Relaxed structures from a DFT study of B on Si's site next to B on Si's site in SiC (P63mc)

They can include metastable forms and reference structures, such as a clean host or a free molecule. Learned potentials proposed many of the starting structures, and made any amorphous part.

A periodic cell (B2C200Si198, charge -2), relaxed in HSE06:
400
Lattice="15.3638 0 0 -7.6819 13.3055 0 0 0 20.1123" pbc="T T T"
Si 0.002 0.002 0.004
Si 3.076 0.01 0.009
Si 6.141 0.008 0.009
Si 9.216 -0.001 0.003
Si -1.533 2.664 0.003
Si 1.546 2.674 0.012
Si 7.674 2.666 0.006
Si 10.752 2.662 0.002
Si -3.071 5.323 0.004
Si 0.015 5.325 0.012
Si 9.207 5.322 0.008
Si -1.526 7.981 0.009
Si 7.666 7.975 0.014
Si 10.752 7.982 0.005
Si -3.072 10.645 0.005
Si 0.004 10.637 0.009
Si 3.072 10.636 0.006
Si 6.139 10.635 0.008
Si 9.216 10.643 0.005
Si 4.609 13.303 0.002
Si 4.604 2.695 0.054
Si 3.097 5.337 0.101
Si 6.117 5.313 0.053
Si 1.562 7.963 0.054
Si 4.586 7.964 0.053
C -0.002 0.002 1.888
C 3.077 0.02 1.891
C 6.141 0.017 1.89
C 9.218 0 1.886
C 12.29 -0.001 1.886
C -1.535 2.662 1.886
C 1.543 2.68 1.889
C 7.68 2.663 1.885
C 10.753 2.661 1.886
C 4.602 2.788 1.928
C -3.072 5.32 1.888
C 0.02 5.319 1.889
C 6.043 5.265 1.928
C 9.198 5.318 1.89
C 1.642 7.914 1.929
C 4.508 7.924 1.928
C -1.517 7.978 1.891
C 7.649 7.965 1.893
C 10.751 7.98 1.889
C -3.071 10.646 1.889
C 0.012 10.632 1.89
C 3.073 10.643 1.885
C 6.131 10.63 1.89
C 9.213 10.643 1.889
C 3.178 5.383 1.975
Si 0.013 1.788 2.512
Si 3.098 1.828 2.51
Si 6.113 1.825 2.51
Si 9.209 1.777 2.512
Si 12.292 1.775 2.513
Si -1.518 4.44 2.513
Si 7.623 4.441 2.511
Si 10.744 4.438 2.513
Si 1.618 4.483 2.509
B 4.589 4.481 2.512
Si 6.065 7.05 2.511
Si -3.063 7.096 2.513
Si 0.059 7.092 2.51
B 3.102 7.057 2.512
Si 9.197 7.092 2.512
Si 1.564 9.704 2.51
Si 4.584 9.704 2.511
Si 7.667 9.742 2.512
Si -4.611 9.757 2.513
Si -1.528 9.753 2.512
Si -6.141 12.427 2.513
Si -3.073 12.429 2.512
Si -0.002 12.418 2.513
Si 3.071 12.409 2.512
Si 6.142 12.409 2.513
C 4.611 4.439 4.284
C 3.077 7.097 4.285
C 0.001 1.776 4.406
C 3.072 1.778 4.404
C 6.145 1.777 4.404
C 9.217 1.774 4.406
C 12.291 1.774 4.406
C -1.535 4.436 4.406
C 1.537 4.436 4.403
C 7.68 4.434 4.405
C 10.753 4.436 4.406
C -3.072 7.097 4.406
C 0.002 7.094 4.404
C 6.141 7.094 4.404
C 9.216 7.096 4.406
C -4.61 9.757 4.406
C -1.536 9.757 4.406
C 1.539 9.756 4.404
C 4.607 9.757 4.405
C 7.68 9.756 4.406
C -6.145 12.42 4.406
C -3.073 12.42 4.406
C -0.001 12.418 4.406
C 3.072 12.418 4.406
C 6.145 12.418 4.406
Si 3.103 5.34 4.935
Si 0 0.002 5.021
Si 3.074 0.011 5.018
Si 6.145 0.009 5.018
Si 9.217 0 5.022
Si -1.534 2.663 5.022
Si 1.542 2.673 5.015
Si 4.608 2.704 4.977
Si 7.676 2.665 5.019
Si 10.753 2.662 5.022
Si -3.071 5.321 5.021
Si 0.013 5.322 5.015
Si 6.112 5.309 4.979
Si 9.209 5.32 5.019
Si -1.527 7.979 5.018
Si 1.572 7.961 4.977
Si 4.58 7.961 4.979
Si 7.667 7.975 5.015
Si 10.752 7.981 5.021
Si -3.071 10.646 5.022
Si 0.007 10.64 5.018
Si 3.073 10.637 5.019
Si 6.138 10.638 5.019
Si 9.215 10.644 5.021
Si 4.608 13.304 5.022
C 0 0 6.912
C 3.073 0.002 6.91
C 6.145 0.001 6.91
C 9.218 0 6.913
C 12.291 0 6.913
C -1.537 2.661 6.913
C 1.536 2.662 6.909
C 4.609 2.67 6.89
C 7.682 2.661 6.911
C 10.754 2.661 6.913
C -3.073 5.322 6.912
C 0.001 5.322 6.909
C 3.079 5.326 6.873
C 6.14 5.319 6.893
C 9.217 5.322 6.91
C -4.61 7.983 6.912
C -1.535 7.983 6.91
C 1.544 7.979 6.891
C 4.603 7.981 6.893
C 7.68 7.983 6.908
C -6.146 10.645 6.912
C -3.073 10.645 6.912
C 0.001 10.644 6.91
C 3.072 10.645 6.911
C 6.144 10.644 6.91
Si 1.538 0.892 7.535
Si 4.609 0.899 7.525
Si 7.68 0.889 7.536
Si 10.754 0.887 7.538
Si 13.828 0.888 7.538
Si 9.215 3.549 7.536
Si 12.291 3.549 7.538
Si 0.003 3.551 7.534
Si 3.077 3.561 7.515
Si 6.14 3.553 7.525
Si -1.532 6.209 7.535
Si 1.549 6.207 7.515
Si 4.604 6.207 7.516
Si 7.672 6.205 7.525
Si 10.752 6.209 7.536
Si -3.071 8.87 7.536
Si 0.01 8.865 7.525
Si 3.074 8.864 7.525
Si 6.136 8.864 7.525
Si 9.214 8.868 7.535
Si -4.609 11.534 7.536
Si -1.535 11.533 7.535
Si 1.537 11.53 7.536
Si 4.608 11.529 7.536
Si 7.68 11.53 7.536
C 1.536 0.888 9.431
C 4.609 0.89 9.426
C 7.682 0.887 9.432
C 10.754 0.887 9.434
C 13.827 0.887 9.434
C 0 3.548 9.431
C 6.145 3.549 9.427
C 9.218 3.548 9.433
C 12.291 3.548 9.434
C 3.073 3.551 9.421
C -1.536 6.209 9.432
C 1.539 6.209 9.421
C 4.609 6.209 9.422
C 7.68 6.208 9.426
C 10.754 6.209 9.433
C -3.073 8.87 9.432
C 0.002 8.869 9.426
C 3.073 8.87 9.427
C 6.143 8.87 9.426
C 9.217 8.87 9.432
C -4.609 11.532 9.432
C -1.536 11.532 9.431
C 1.536 11.532 9.432
C 4.609 11.532 9.433
C 7.681 11.532 9.433
Si 3.074 0.002 10.049
Si 6.144 0.002 10.049
Si 1.539 2.664 10.047
Si 4.608 2.665 10.045
Si 7.679 2.663 10.05
Si 0.004 5.324 10.047
Si 3.074 5.323 10.044
Si 6.142 5.323 10.045
Si 9.215 5.323 10.05
Si -1.534 7.984 10.049
Si 1.538 7.981 10.045
Si 4.608 7.981 10.046
Si 7.679 7.982 10.047
Si 0 10.643 10.049
Si 3.072 10.642 10.05
Si 6.145 10.642 10.05
Si 0.001 0 10.052
Si 9.217 0 10.052
Si 12.291 -0.001 10.053
Si -1.535 2.662 10.053
Si 10.754 2.662 10.053
Si -3.072 5.323 10.052
Si -4.61 7.984 10.052
Si -6.146 10.644 10.052
Si -3.073 10.645 10.052
C 0 0 11.941
C 3.073 0.001 11.939
C 6.144 0.001 11.939
C 9.217 0 11.941
C 12.291 0 11.941
C -1.536 2.662 11.941
C 1.537 2.662 11.938
C 4.608 2.662 11.937
C 7.681 2.662 11.939
C 10.754 2.662 11.941
C -3.073 5.323 11.941
C 0.001 5.323 11.938
C 3.073 5.323 11.936
C 6.144 5.323 11.937
C 9.217 5.323 11.94
C -4.61 7.984 11.941
C -1.536 7.984 11.939
C 1.536 7.983 11.937
C 4.609 7.983 11.937
C 7.681 7.983 11.938
C -6.146 10.644 11.941
C -3.073 10.645 11.941
C 0 10.644 11.939
C 3.072 10.644 11.939
C 6.145 10.644 11.94
Si 0.002 1.775 12.57
Si 3.073 1.776 12.57
Si 6.144 1.775 12.57
Si 9.217 1.775 12.57
Si 12.291 1.775 12.57
Si -1.535 4.437 12.57
Si 1.538 4.436 12.569
Si 4.608 4.436 12.568
Si 7.68 4.436 12.569
Si 10.754 4.436 12.57
Si -3.072 7.097 12.571
Si 0.001 7.096 12.57
Si 3.073 7.096 12.568
Si 6.144 7.096 12.569
Si 9.217 7.097 12.57
Si -4.609 9.758 12.571
Si -1.536 9.757 12.571
Si 1.536 9.756 12.57
Si 4.609 9.756 12.569
Si 7.681 9.756 12.571
Si -6.145 12.419 12.571
Si -3.073 12.419 12.571
Si -0.002 12.418 12.57
Si 3.072 12.417 12.57
Si 6.146 12.417 12.57
C 0.001 1.775 14.463
C 3.073 1.775 14.462
C 6.144 1.775 14.463
C 9.217 1.774 14.462
C 12.291 1.774 14.462
C -1.535 4.437 14.463
C 1.537 4.436 14.462
C 4.608 4.436 14.461
C 7.681 4.436 14.462
C 10.754 4.437 14.463
C -3.072 7.097 14.464
C 0 7.097 14.462
C 3.072 7.096 14.461
C 6.145 7.096 14.462
C 9.217 7.097 14.464
C -4.609 9.758 14.463
C -1.537 9.757 14.463
C 1.536 9.756 14.463
C 4.609 9.756 14.462
C 7.682 9.756 14.464
C -6.145 12.419 14.464
C -3.073 12.419 14.463
C -0.002 12.418 14.464
C 3.072 12.418 14.462
C 6.146 12.417 14.463
Si 0 0.001 15.087
Si 3.073 0.002 15.09
Si 6.144 0.002 15.09
Si 9.217 0 15.086
Si 12.291 0 15.086
Si -1.535 2.662 15.086
Si 1.538 2.664 15.091
Si 4.607 2.664 15.091
Si 7.68 2.662 15.088
Si 10.754 2.662 15.086
Si -3.072 5.323 15.087
Si 0.003 5.323 15.091
Si 3.073 5.323 15.091
Si 6.143 5.323 15.09
Si 9.215 5.323 15.089
Si -4.61 7.983 15.088
Si -1.535 7.984 15.09
Si 1.537 7.981 15.091
Si 4.608 7.982 15.09
Si 7.679 7.982 15.092
Si -6.146 10.644 15.088
Si -3.073 10.645 15.088
Si 0 10.643 15.09
Si 3.072 10.643 15.088
Si 6.144 10.642 15.089
C 0 0 16.972
C 3.074 0.003 16.975
C 6.143 0.002 16.975
C 9.217 0 16.97
C 12.291 0 16.97
C -1.536 2.662 16.97
C 1.539 2.664 16.975
C 4.607 2.665 16.974
C 7.68 2.662 16.971
C 10.754 2.662 16.97
C -3.073 5.323 16.972
C 0.004 5.324 16.975
C 3.074 5.323 16.971
C 6.142 5.322 16.971
C 9.215 5.323 16.974
C -4.61 7.984 16.973
C -1.534 7.984 16.975
C 1.538 7.98 16.974
C 4.607 7.981 16.971
C 7.678 7.981 16.977
C -6.146 10.644 16.973
C -3.073 10.645 16.973
C 0 10.642 16.975
C 3.072 10.643 16.971
C 6.144 10.641 16.974
Si 1.537 0.891 17.607
Si 4.608 0.897 17.616
Si 7.68 0.889 17.605
Si 10.754 0.887 17.602
Si 13.827 0.888 17.602
Si 9.216 3.549 17.604
Si 12.291 3.549 17.602
Si 0.003 3.55 17.607
Si 3.075 3.558 17.624
Si 6.141 3.551 17.613
Si -1.533 6.209 17.607
Si 1.546 6.207 17.624
Si 4.606 6.208 17.62
Si 7.672 6.205 17.617
Si 10.752 6.208 17.605
Si -3.071 8.87 17.606
Si 0.008 8.865 17.616
Si 3.073 8.866 17.613
Si 6.137 8.865 17.617
Si 9.214 8.868 17.608
Si -4.61 11.534 17.606
Si -1.535 11.532 17.607
Si 1.537 11.53 17.605
Si 4.608 11.529 17.604
Si 7.68 11.53 17.605
C 1.536 0.892 19.495
C 4.608 0.904 19.507
C 7.682 0.888 19.492
C 10.754 0.887 19.491
C 13.827 0.887 19.491
C 0.001 3.549 19.492
C 6.143 3.55 19.494
C 9.217 3.548 19.492
C 12.291 3.548 19.491
C 3.074 3.565 19.508
C -1.533 6.207 19.495
C 1.551 6.203 19.508
C 4.608 6.209 19.495
C 7.668 6.201 19.506
C 10.752 6.207 19.494
C -3.071 8.869 19.496
C 0.014 8.862 19.507
C 3.073 8.868 19.494
C 6.131 8.863 19.506
C 9.212 8.867 19.497
C -4.61 11.534 19.496
C -1.535 11.533 19.496
C 1.537 11.531 19.492
C 4.608 11.531 19.492
C 7.678 11.53 19.494

A periodic cell (B2C200Si198), relaxed in DD-r2SCAN (15.1% exact exchange):
400
Lattice="15.3472 0 0 -7.6736 13.291 0 0 0 20.0951" pbc="T T T"
Si 6.136 0.001 -0.001
Si 9.205 0.003 0
Si 12.275 -0.001 0
Si 7.666 2.66 -0.001
Si 10.739 2.659 0
Si 13.81 2.654 -0.001
Si -3.063 5.313 0.003
Si 0.02 5.305 0.008
Si 6.121 5.301 0.046
Si 9.204 5.313 0.007
Si -1.519 7.966 0.012
Si 1.579 7.961 0.046
Si 4.568 7.961 0.041
Si 7.658 7.961 0.015
Si 10.744 7.969 0.006
Si -3.067 10.626 0.004
Si 0.006 10.626 0.004
Si 3.069 10.636 0.002
Si 6.13 10.621 0.003
Si 9.204 10.622 0.003
Si -4.607 13.283 -0.002
C 6.12 0.028 1.882
C 9.202 0.011 1.884
C 12.274 0.005 1.885
C 1.509 2.614 1.87
C 4.542 2.722 1.869
C 7.663 2.671 1.882
C 10.737 2.663 1.884
C 13.808 2.659 1.883
C 3.289 4.856 1.853
C -3.055 5.316 1.886
C 0.057 5.309 1.889
C 6.048 5.269 1.934
C 9.195 5.317 1.888
C 1.661 7.936 1.948
C 4.474 7.929 1.945
C -1.497 7.965 1.895
C 7.631 7.955 1.896
C 10.744 7.97 1.889
C -3.066 10.63 1.887
C 0.001 10.635 1.887
C 3.067 10.649 1.887
C 6.126 10.618 1.886
C 9.201 10.623 1.887
C -4.608 13.289 1.882
C 7.662 13.274 1.882
Si -0.022 1.753 2.512
Si 3.053 1.779 2.511
Si 6.121 1.827 2.517
Si 9.197 1.784 2.513
Si 12.271 1.778 2.513
Si -1.514 4.43 2.515
Si 1.567 4.369 2.531
Si 7.638 4.442 2.519
Si 10.74 4.435 2.514
Si -3.055 7.088 2.516
Si 0.064 7.083 2.534
Si 6.066 7.057 2.537
Si 9.192 7.086 2.516
Si -4.605 9.743 2.515
Si -1.529 9.742 2.517
Si 7.661 9.732 2.517
Si 1.547 9.762 2.527
Si 4.586 9.751 2.525
Si -6.145 12.398 2.513
Si -3.074 12.408 2.513
Si -0.005 12.423 2.516
Si 3.064 12.419 2.515
Si 6.127 12.397 2.516
B 4.666 4.541 2.579
B 3.073 7.514 2.661
C 4.62 4.453 4.28
C 3.069 7.154 4.257
C -0.002 1.775 4.401
C 3.065 1.779 4.395
C 6.133 1.789 4.395
C 9.205 1.781 4.402
C 12.276 1.778 4.403
C -1.529 4.434 4.403
C 1.541 4.434 4.396
C 7.677 4.437 4.405
C 10.745 4.436 4.403
C -3.067 7.092 4.404
C 0.004 7.09 4.412
C 6.137 7.096 4.414
C 9.207 7.093 4.404
C -4.605 9.75 4.404
C -1.534 9.751 4.405
C 1.53 9.767 4.408
C 4.604 9.765 4.407
C 7.671 9.751 4.405
C -6.141 12.408 4.402
C -3.072 12.411 4.401
C -0.006 12.418 4.402
C 3.066 12.415 4.404
C 6.137 12.411 4.404
Si 3.097 5.349 4.919
Si -0.001 0.004 5.024
Si 3.068 0.008 5.019
Si 6.132 0.016 5.018
Si 9.205 0.011 5.024
Si 12.276 0.007 5.025
Si -1.535 2.662 5.024
Si 1.537 2.662 5.022
Si 4.599 2.701 4.978
Si 7.671 2.67 5.022
Si 10.741 2.665 5.024
Si -3.067 5.32 5.023
Si 0.006 5.319 5.023
Si 6.128 5.315 4.998
Si 9.207 5.321 5.023
Si -4.605 7.977 5.023
Si -1.533 7.978 5.024
Si 1.539 7.984 5.004
Si 4.603 7.983 5.004
Si 7.67 7.977 5.023
Si -6.14 10.636 5.023
Si -3.071 10.638 5.023
Si -0.005 10.646 5.026
Si 3.068 10.645 5.03
Si 6.139 10.641 5.027
C 3.077 5.341 6.843
C 0 0.005 6.907
C 3.068 0.007 6.903
C 6.136 0.011 6.902
C 9.206 0.007 6.908
C 12.277 0.006 6.909
C -1.535 2.663 6.907
C 1.534 2.666 6.901
C 4.602 2.678 6.877
C 7.672 2.664 6.906
C 10.742 2.663 6.908
C -3.068 5.321 6.907
C 0.003 5.32 6.903
C 6.135 5.32 6.892
C 9.209 5.321 6.907
C -4.603 7.979 6.907
C -1.533 7.979 6.907
C 1.541 7.982 6.891
C 4.598 7.982 6.893
C 7.673 7.979 6.907
C -6.139 10.637 6.907
C -3.07 10.638 6.907
C -0.002 10.642 6.908
C 3.068 10.642 6.911
C 6.139 10.639 6.909
Si 1.535 0.893 7.533
Si 4.601 0.903 7.52
Si 7.671 0.894 7.534
Si 10.742 0.892 7.537
Si 13.812 0.891 7.536
Si 0 3.55 7.533
Si 9.207 3.55 7.535
Si 12.277 3.549 7.536
Si 3.072 3.566 7.503
Si 6.135 3.553 7.524
Si -1.532 6.207 7.534
Si 1.544 6.209 7.512
Si 4.603 6.209 7.514
Si 7.67 6.205 7.527
Si 10.743 6.206 7.536
Si -3.069 8.865 7.536
Si 0.003 8.866 7.529
Si 3.07 8.867 7.53
Si 6.136 8.864 7.529
Si 9.208 8.864 7.536
Si -4.604 11.525 7.534
Si -1.537 11.528 7.534
Si 1.533 11.526 7.537
Si 4.604 11.525 7.538
Si 7.674 11.523 7.537
C 1.534 0.891 9.423
C 4.603 0.895 9.415
C 7.673 0.89 9.424
C 10.742 0.89 9.427
C 13.812 0.889 9.426
C -0.001 3.548 9.422
C 6.138 3.548 9.417
C 9.208 3.548 9.425
C 12.277 3.548 9.426
C 3.069 3.556 9.404
C -1.534 6.205 9.424
C 1.538 6.206 9.41
C 4.603 6.207 9.412
C 7.672 6.205 9.421
C 10.744 6.205 9.427
C -3.069 8.864 9.426
C 0.002 8.864 9.421
C 3.069 8.865 9.422
C 6.137 8.863 9.421
C 9.208 8.863 9.426
C -4.604 11.523 9.425
C -1.536 11.524 9.425
C 1.534 11.523 9.427
C 4.604 11.523 9.428
C 7.674 11.522 9.426
Si 0 0.003 10.046
Si 3.07 0.005 10.041
Si 6.137 0.006 10.042
Si 9.207 0.004 10.047
Si 12.277 0.003 10.048
Si -1.535 2.662 10.046
Si 1.537 2.665 10.037
Si 4.602 2.666 10.035
Si 7.672 2.663 10.043
Si 10.742 2.662 10.047
Si -3.069 5.32 10.047
Si 0.003 5.32 10.04
Si 3.071 5.322 10.036
Si 6.137 5.32 10.039
Si 9.207 5.32 10.045
Si -4.604 7.977 10.048
Si -1.533 7.977 10.045
Si 1.536 7.976 10.041
Si 4.603 7.976 10.041
Si 7.672 7.976 10.044
Si -6.139 10.635 10.047
Si -3.07 10.636 10.046
Si 0 10.636 10.045
Si 3.069 10.636 10.047
Si 6.139 10.634 10.046
C 0 0 11.93
C 3.07 0.001 11.927
C 6.138 0.001 11.928
C 9.207 0.001 11.932
C 12.277 0.001 11.932
C -1.535 2.66 11.931
C 1.536 2.66 11.924
C 4.603 2.661 11.923
C 7.673 2.66 11.928
C 10.743 2.66 11.932
C -3.068 5.318 11.933
C 0.002 5.318 11.927
C 3.07 5.318 11.924
C 6.138 5.318 11.926
C 9.208 5.318 11.931
C -4.604 7.975 11.933
C -1.534 7.975 11.932
C 1.535 7.974 11.928
C 4.604 7.975 11.928
C 7.673 7.975 11.93
C -6.139 10.633 11.932
C -3.069 10.633 11.932
C 0 10.633 11.931
C 3.069 10.633 11.932
C 6.139 10.632 11.931
Si 0 1.773 12.555
Si 3.07 1.773 12.554
Si 6.138 1.773 12.554
Si 9.207 1.774 12.559
Si 12.277 1.773 12.56
Si -1.533 4.432 12.56
Si 1.536 4.432 12.555
Si 4.604 4.432 12.554
Si 7.673 4.432 12.558
Si 10.743 4.432 12.561
Si -3.068 7.09 12.562
Si 0.001 7.089 12.56
Si 3.07 7.089 12.557
Si 6.138 7.089 12.558
Si 9.208 7.09 12.562
Si -4.604 9.747 12.561
Si -1.534 9.747 12.561
Si 1.534 9.745 12.56
Si 4.604 9.746 12.559
Si 7.673 9.746 12.561
Si -6.139 12.405 12.558
Si -3.07 12.405 12.558
Si -0.001 12.405 12.559
Si 3.069 12.405 12.56
Si 6.138 12.404 12.56
C -0.002 1.768 14.445
C 3.069 1.769 14.445
C 6.14 1.769 14.445
C 1.536 4.428 14.448
C 4.605 4.428 14.446
C 7.673 4.43 14.45
C 3.07 7.086 14.449
C -6.139 12.402 14.449
C -3.069 12.402 14.449
C 9.208 1.771 14.45
C 12.277 1.771 14.45
C -1.532 4.43 14.453
C 10.743 4.431 14.453
C -3.068 7.088 14.455
C 0.002 7.086 14.453
C 6.138 7.087 14.451
C 9.207 7.088 14.454
C -4.604 9.745 14.453
C -1.534 9.744 14.453
C 1.535 9.742 14.454
C 4.603 9.743 14.451
C 7.673 9.743 14.453
C 0 12.401 14.452
C 3.068 12.403 14.451
C 6.137 12.4 14.451
Si -1.535 2.656 15.069
Si 1.532 2.653 15.062
Si 4.605 2.655 15.064
Si 7.673 2.657 15.07
Si 10.742 2.658 15.071
Si -3.068 5.316 15.074
Si 0.005 5.315 15.075
Si 3.071 5.314 15.069
Si 6.138 5.315 15.071
Si 9.207 5.316 15.075
Si -4.604 7.973 15.076
Si -1.532 7.973 15.078
Si 1.536 7.969 15.077
Si 4.604 7.971 15.073
Si 7.671 7.972 15.078
Si -3.069 10.63 15.073
Si 0 10.628 15.076
Si 3.069 10.63 15.073
Si 6.137 10.628 15.075
Si 9.208 10.629 15.073
Si -4.604 13.288 15.068
Si -1.535 13.288 15.07
Si 1.534 13.289 15.071
Si 4.603 13.289 15.071
Si 7.672 13.287 15.069
C 1.529 2.648 16.944
C 4.606 2.651 16.946
C 7.672 2.656 16.955
C 10.742 2.656 16.956
C 13.812 2.654 16.954
C -3.066 5.315 16.96
C 0.009 5.314 16.966
C 3.074 5.309 16.955
C 6.138 5.312 16.956
C 9.206 5.315 16.961
C -4.603 7.971 16.962
C -1.528 7.971 16.966
C 1.54 7.964 16.967
C 4.602 7.968 16.959
C 7.668 7.968 16.967
C -3.068 10.627 16.959
C 0.002 10.624 16.964
C 3.069 10.629 16.958
C 6.135 10.624 16.962
C 9.207 10.626 16.959
C -4.604 13.284 16.954
C -1.535 13.286 16.956
C 1.534 13.288 16.956
C 4.602 13.288 16.956
C 7.67 13.283 16.953
Si 1.532 0.876 17.577
Si 4.603 0.881 17.581
Si 7.672 0.884 17.584
Si 10.742 0.884 17.584
Si 13.811 0.882 17.582
Si 0 3.538 17.582
Si 3.066 3.53 17.559
Si 6.136 3.542 17.584
Si 9.206 3.542 17.586
Si 12.277 3.541 17.584
Si -1.528 6.198 17.592
Si 1.55 6.192 17.602
Si 4.607 6.197 17.589
Si 7.668 6.195 17.599
Si 10.744 6.199 17.589
Si -3.066 8.855 17.591
Si 0.011 8.85 17.601
Si 3.071 8.857 17.59
Si 6.13 8.85 17.6
Si 9.205 8.853 17.592
Si -4.605 11.512 17.585
Si -1.533 11.514 17.587
Si 1.535 11.517 17.586
Si 4.603 11.516 17.586
Si 7.67 11.51 17.585
C 3.061 3.507 19.438
C 1.529 0.869 19.467
C 4.601 0.881 19.475
C 7.67 0.886 19.474
C 10.741 0.886 19.474
C 13.81 0.882 19.473
C 0.001 3.536 19.472
C 6.13 3.542 19.473
C 9.204 3.542 19.475
C 12.277 3.541 19.475
C -1.519 6.194 19.483
C 1.573 6.18 19.517
C 4.608 6.197 19.482
C 7.66 6.189 19.494
C 10.745 6.197 19.48
C 0.026 8.842 19.502
C 6.117 8.843 19.499
C 9.201 8.849 19.483
C -3.061 8.852 19.483
C 3.072 8.864 19.477
C -4.605 11.509 19.477
C -1.532 11.513 19.479
C 1.535 11.52 19.477
C 4.602 11.518 19.476
C 7.667 11.506 19.476
Si 1.526 2.636 20.082
Si 4.595 2.663 20.087
Si 3.123 5.261 20.088
Si 7.666 13.278 20.093
